Relaxed structures: K2SCl6

In K2SCl6, one S atom in 4 was replaced by Ga or Bi. All runs used one cell of 36 atoms, in which the atoms and the lattice relaxed.

K2SCl6 (C2/m), relaxed in r2SCAN (VASP):
{"group": "C2/m", "cell": {"a": 11.908, "b": 6.876, "c": 6.876, "beta": 125.26}, "sites": [["Cl", "4i", 0.2389, 0, 0.2373], ["Cl", "8j", 0.0008, 0.2388, 0.2396], ["K", "4i", 0.25, 0.5, 0.25], ["S", "2a", 0, 0, 0]]}

K2SCl6 (C2/m), relaxed in PBEsol (VASP):
{"group": "C2/m", "cell": {"a": 11.811, "b": 6.819, "c": 6.82, "beta": 125.26}, "sites": [["Cl", "4i", 0.2393, 0, 0.2372], ["Cl", "8j", 0.001, 0.2393, 0.2403], ["K", "4i", 0.25, 0, 0.75], ["S", "2a", 0, 0, 0]]}

Ga substituting for S in K2SCl6 (C2/m), 1 in 4, relaxed in r2SCAN (VASP):
{"group": "P-1", "cell": {"a": 9.711, "b": 9.711, "c": 11.885, "alpha": 114.1, "beta": 114.11, "gamma": 90.01}, "sites": [["Cl", "2i", 0.0005, 0.256, 0.5006], ["Cl", "2i", 0.0126, 0.2536, 0.9983], ["Cl", "2i", 0.1224, 0.623, 0.7448], ["Cl", "2i", 0.1316, 0.1301, 0.7633], ["Cl", "2i", 0.2443, 0.5002, 0.5], ["Cl", "2i", 0.2475, 0.0153, 0.0037], ["Cl", "2i", 0.2543, 0.4866, 0], ["Cl", "2i", 0.2641, 0, 0.5001], ["Cl", "2i", 0.3684, 0.3703, 0.2366], ["Cl", "2i", 0.3816, 0.8795, 0.2636], ["Cl", "2i", 0.4856, 0.2448, 0.998], ["Cl", "2i", 0.4989, 0.2348, 0.4978], ["Ga", "1g", 0, 0.5, 0.5], ["K", "2i", 0.1191, 0.62, 0.2595], ["K", "2i", 0.1194, 0.1402, 0.2589], ["K", "2i", 0.36, 0.8605, 0.7414], ["K", "2i", 0.3603, 0.3805, 0.7406], ["S", "1f", 0.5, 0, 0.5], ["S", "2i", 0.25, 0.2502, 0]]}

Bi substituting for S in K2SCl6 (C2/m), 1 in 4, spin-polarized, relaxed in r2SCAN (VASP):
{"group": "P-1", "cell": {"a": 9.767, "b": 9.772, "c": 12.16, "alpha": 113.57, "beta": 113.51, "gamma": 90.03}, "sites": [["Bi", "1c", 0, 0.5, 0], ["Cl", "2i", 0.0089, 0.2471, 0.493], ["Cl", "2i", 0.05, 0.2424, 0.0084], ["Cl", "2i", 0.1218, 0.6372, 0.2593], ["Cl", "2i", 0.1411, 0.1284, 0.2684], ["Cl", "2i", 0.2486, 0.4857, 0.4958], ["Cl", "2i", 0.2512, 0.0151, 0.5057], ["Cl", "2i", 0.2646, 0.5488, 0.0054], ["Cl", "2i", 0.2651, 0.951, 0.9965], ["Cl", "2i", 0.3583, 0.3692, 0.7316], ["Cl", "2i", 0.3875, 0.882, 0.7669], ["Cl", "2i", 0.4519, 0.232, 0.998], ["Cl", "2i", 0.4909, 0.2512, 0.5057], ["K", "2i", 0.1203, 0.1135, 0.742], ["K", "2i", 0.1225, 0.6197, 0.7392], ["K", "2i", 0.3862, 0.3775, 0.2631], ["K", "2i", 0.3866, 0.8833, 0.2611], ["S", "1d", 0.5, 0, 0], ["S", "2i", 0.2496, 0.2491, 0.5001]]}

Bi substituting for S in K2SCl6 (C2/m), 1 in 4, spin-polarized, relaxed in PBEsol (VASP):
{"group": "P-1", "cell": {"a": 9.739, "b": 9.768, "c": 11.997, "alpha": 113.82, "beta": 113.47, "gamma": 90.28}, "sites": [["Bi", "1c", 0, 0.5, 0], ["Cl", "2i", 0.0052, 0.2547, 0.4817], ["Cl", "2i", 0.0456, 0.2477, 0.0211], ["Cl", "2i", 0.1068, 0.6484, 0.2618], ["Cl", "2i", 0.1513, 0.1201, 0.2671], ["Cl", "2i", 0.2417, 0.0218, 0.5134], ["Cl", "2i", 0.2567, 0.4805, 0.4871], ["Cl", "2i", 0.2642, 0.9606, 0.9962], ["Cl", "2i", 0.2734, 0.5473, 0.0199], ["Cl", "2i", 0.3466, 0.3799, 0.7325], ["Cl", "2i", 0.3886, 0.8717, 0.7654], ["Cl", "2i", 0.4578, 0.2271, 0.9882], ["Cl", "2i", 0.495, 0.2479, 0.5168], ["K", "2i", 0.117, 0.6201, 0.747], ["K", "2i", 0.1176, 0.1055, 0.7474], ["K", "2i", 0.391, 0.3803, 0.258], ["K", "2i", 0.3958, 0.889, 0.2612], ["S", "1d", 0.5, 0, 0], ["S", "2i", 0.2491, 0.2511, 0.5002]]}
